Relaxed structures: Pnma YFeO3(001) on Pm-3m SrTiO3(110)

1 cell of YFeO3(001) on 2 of SrTiO3(110), with [100] along [1-10]; the film is strained by +3.1% and −1.2% in the plane and −0.8% along its normal. The learned potential PET-MAD placed the film on the substrate, for up to three pairs of terminations. DFT then relaxed up to 6 Å on each side of the interface, with the rest of the substrate held and the rest of the film rigid, and the same atoms of each slab alone.

The interface (18 Fe, 96 O, 14 Sr, 14 Ti and 18 Y atoms), relaxed in r2SCAN+rVV10:
160
Lattice="0 5.5182 0 -7.804 0 0 0 0 56" pbc="T T F"
O -5.85 4.438 7.051
O -1.948 4.438 7.051
O -7.802 2.602 7.957
O -3.9 2.602 7.957
Sr -7.802 0.075 8.133
Sr -3.901 0.075 8.133
Ti -5.852 3.034 8.08
Ti -1.95 3.034 8.08
O -5.852 1.203 9.37
O -1.95 1.203 9.37
O -5.854 3.964 9.63
O -1.952 3.964 9.63
Ti -5.851 0.065 10.857
Ti -1.949 0.065 10.857
Sr -7.803 2.793 10.903
Sr -3.901 2.793 10.903
O -3.902 5.502 10.865
O 0 5.502 10.865
O -5.853 1.38 12.25
O -1.951 1.38 12.25
O -5.853 4.139 12.25
O -1.951 4.139 12.25
Sr -3.902 0 13.629
Sr 0 0 13.629
Ti -5.853 2.759 13.629
O -3.902 2.759 13.629
Ti -1.951 2.759 13.629
O 0 2.759 13.629
O -5.853 1.38 15.009
O -1.951 1.38 15.009
O -5.853 4.139 15.009
O -1.951 4.139 15.009
Ti -5.853 0 16.388
O -3.902 0 16.388
Ti -1.951 0 16.388
O 0 0 16.388
Sr -3.902 2.759 16.388
Sr 0 2.759 16.388
O -5.853 1.38 17.768
O -1.951 1.38 17.768
O -5.853 4.139 17.768
O -1.951 4.139 17.768
Sr -3.902 0 19.148
Sr 0 0 19.148
Ti -5.853 2.759 19.148
O -3.902 2.759 19.148
Ti -1.951 2.759 19.148
O 0 2.759 19.148
O -5.811 1.344 20.488
O -1.991 1.346 20.489
O -5.811 4.105 20.563
O -1.992 4.106 20.562
O -7.803 5.501 21.761
Ti -5.881 0.016 21.912
Ti -1.931 0.016 21.913
Sr -3.903 2.743 21.857
Sr -0.002 2.799 21.863
O -3.901 0.01 22.016
O -6.026 1.471 23.197
O -1.778 1.468 23.2
O -6 4.222 23.375
O -1.803 4.219 23.374
O -3.903 2.815 24.385
Sr -7.803 0.092 24.575
Sr -3.901 5.391 24.589
Ti -5.819 2.74 24.69
Ti -1.976 2.741 24.692
O -0.001 2.765 25.069
O -5.514 1.248 25.834
O -2.292 1.25 25.835
O -5.552 3.877 26.255
O -2.253 3.879 26.253
O 0 5.371 26.965
Y -3.901 2.488 27.205
Fe -5.867 0.068 27.382
Fe -1.935 0.069 27.381
Y -7.801 3.165 27.398
O -3.901 0.267 27.877
O -6.316 1.739 28.382
O -1.485 1.741 28.381
O -6.266 4.481 28.966
O -1.539 4.482 28.966
O -3.902 3.02 29.35
Y -0.001 0.417 29.829
Fe -5.851 2.808 29.965
Fe -1.949 2.808 29.966
Y -3.899 5.193 30.057
O -7.802 2.596 30.54
O -5.386 1.139 30.969
O -2.415 1.141 30.965
O -5.388 3.896 31.555
O -2.414 3.898 31.553
O -0.007 5.367 32
Y -3.899 2.441 32.458
Fe -5.849 0.05 32.566
Fe -1.948 0.049 32.566
Y -7.799 3.176 32.675
O -3.887 0.248 33.131
O -6.288 1.698 33.58
O -1.505 1.738 33.57
O -6.285 4.458 34.16
O -1.504 4.496 34.168
O -3.888 3.004 34.608
Y -7.798 0.417 35.065
Fe -5.85 2.809 35.174
Fe -1.948 2.807 35.173
Y -3.9 5.2 35.279
O -0.007 2.609 35.739
O -2.39 1.121 36.177
O -5.413 1.158 36.185
O -5.412 3.918 36.767
O -2.392 3.88 36.775
O -0.007 5.367 37.214
Y -3.899 2.441 37.671
Fe -5.849 0.05 37.779
Fe -1.948 0.049 37.78
Y -7.799 3.176 37.888
O -3.887 0.248 38.344
O -6.288 1.698 38.794
O -1.505 1.738 38.783
O -6.285 4.458 39.373
O -1.504 4.496 39.382
O -3.888 3.004 39.822
Y -7.798 0.417 40.278
Fe -5.85 2.809 40.388
Fe -1.948 2.807 40.387
Y -3.9 5.2 40.493
O -0.007 2.609 40.952
O -2.39 1.121 41.39
O -5.413 1.158 41.399
O -5.412 3.918 41.981
O -2.392 3.88 41.989
O -0.007 5.367 42.427
Y -3.899 2.441 42.884
Fe -5.849 0.05 42.992
Fe -1.948 0.049 42.993
Y -7.799 3.176 43.102
O -3.887 0.248 43.557
O -6.288 1.698 44.007
O -1.505 1.738 43.996
O -6.315 4.452 44.561
O -1.478 4.466 44.565
O -3.9 3.033 45.054
Y -7.796 0.405 45.473
Fe -5.839 2.83 45.588
Fe -1.951 2.835 45.584
Y -3.893 5.203 45.758
O -7.792 2.585 46.138
O -5.47 1.137 46.461
O -2.313 1.139 46.454
O -5.446 3.94 47.217
O -2.347 3.94 47.204
O -7.798 5.25 47.887
Fe -5.819 0.197 48.096
Fe -1.96 0.2 48.091
Y -3.89 2.441 48.194
Y -7.789 2.926 48.275
O -3.889 0.196 48.503
O -6.027 1.839 49.014
O -1.752 1.847 49.006

The strained slab of Pnma YFeO3(001) alone (18 Fe, 54 O and 18 Y atoms), relaxed in r2SCAN+rVV10:
90
Lattice="0 5.5182 0 -7.804 0 0 0 0 35.84" pbc="T T F"
O -5.673 3.738 6.682
O -2.125 3.739 6.679
O -7.801 5.418 7.167
Y -3.898 2.652 7.414
Y -7.801 3.16 7.492
Fe -5.879 5.411 7.561
Fe -1.92 5.412 7.558
O -3.9 0.366 7.801
O -6.284 1.701 8.485
O -1.516 1.702 8.482
O -6.224 4.512 9.222
O -1.576 4.512 9.22
O -3.901 3.058 9.52
Y 0 0.439 9.944
Fe -5.859 2.789 10.105
Fe -1.94 2.789 10.106
Y -3.899 5.216 10.195
O -7.801 2.596 10.66
O -5.37 1.156 11.112
O -2.429 1.158 11.108
O -5.384 3.898 11.704
O -2.419 3.901 11.701
O -0.006 5.368 12.135
Y -3.898 2.442 12.592
Fe -1.947 0.05 12.701
Fe -5.849 0.051 12.7
Y -7.799 3.177 12.81
O -3.887 0.249 13.265
O -6.287 1.699 13.715
O -1.504 1.739 13.704
O -6.285 4.46 14.295
O -1.503 4.497 14.303
O -3.887 3.005 14.743
Y -7.798 0.418 15.199
Fe -5.85 2.811 15.309
Fe -1.948 2.809 15.308
Y -3.899 5.201 15.414
O -0.006 2.61 15.873
O -2.39 1.122 16.311
O -5.413 1.159 16.32
O -5.411 3.919 16.902
O -2.392 3.881 16.91
O -0.006 5.368 17.348
Y -3.898 2.442 17.806
Fe -1.947 0.05 17.914
Fe -5.849 0.051 17.914
Y -7.799 3.177 18.023
O -3.887 0.249 18.479
O -6.287 1.699 18.928
O -1.504 1.739 18.918
O -6.285 4.46 19.508
O -1.503 4.497 19.516
O -3.887 3.005 19.956
Y -7.798 0.418 20.413
Fe -5.85 2.811 20.522
Fe -1.948 2.809 20.521
Y -3.899 5.201 20.627
O -0.006 2.61 21.087
O -2.39 1.122 21.525
O -5.413 1.159 21.533
O -5.411 3.919 22.116
O -2.392 3.881 22.123
O -0.006 5.368 22.562
Y -3.898 2.442 23.019
Fe -1.947 0.05 23.128
Fe -5.849 0.051 23.127
Y -7.799 3.177 23.236
O -3.887 0.249 23.692
O -6.287 1.699 24.142
O -1.504 1.739 24.131
O -6.315 4.454 24.696
O -1.478 4.467 24.699
O -3.899 3.034 25.189
Y -7.796 0.406 25.608
Fe -5.838 2.831 25.722
Fe -1.95 2.836 25.719
Y -3.893 5.204 25.892
O -7.792 2.586 26.273
O -5.469 1.138 26.596
O -2.313 1.14 26.589
O -2.347 3.941 27.339
O -5.446 3.941 27.352
O -7.797 5.251 28.022
Fe -5.819 0.198 28.231
Fe -1.96 0.201 28.226
Y -3.889 2.442 28.329
Y -7.789 2.927 28.409
O -3.888 0.197 28.637
O -6.027 1.841 29.148
O -1.751 1.848 29.141
